Relaxed crystal structures

PbYF5 (C2/c), relaxed in r2SCAN:
{"group": "C2/c", "cell": {"a": 4.306, "b": 15.825, "c": 5.759, "beta": 93.11}, "sites": [["Pb", "4e", 0, 0.1767, 0.25], ["Y", "4e", 0, 0.4249, 0.25], ["F", "4e", 0, 0.8781, 0.25], ["F", "8f", 0.0087, 0.3108, 0.0049], ["F", "8f", 0.2313, 0.4626, 0.5989]]}

K3YF6 (P21/c), relaxed in HSEsol:
{"group": "P2_1/c", "cell": {"a": 6.259, "b": 6.514, "c": 10.797, "beta": 124.25}, "sites": [["K", "2a", 0, 0, 0], ["K", "4e", 0.2226, 0.0536, 0.7426], ["Y", "2d", 0.5, 0, 0.5], ["F", "4e", 0.1714, 0.1789, 0.4496], ["F", "4e", 0.2503, 0.7335, 0.4224], ["F", "4e", 0.3973, 0.0644, 0.2767]]}

YBrF2 (R-3m), relaxed in r2SCAN:
{"group": "R-3m", "cell": {"a": 3.946, "c": 32.252}, "sites": [["Y", "6c", 0, 0, 0.1147], ["Br", "6c", 0, 0, 0.2795], ["F", "6c", 0, 0, 0.1847], ["F", "6c", 0, 0, 0.4525]]}

YBrF2 (P21/m), relaxed in r2SCAN:
{"group": "P2_1/m", "cell": {"a": 5.927, "b": 3.755, "c": 6.622, "beta": 112.01}, "sites": [["Y", "2e", 0.8122, 0.25, 0.1393], ["F", "2e", 0.9452, 0.25, 0.8592], ["F", "2e", 0.3941, 0.25, 0.0522], ["Br", "2e", 0.2689, 0.25, 0.5553]]}
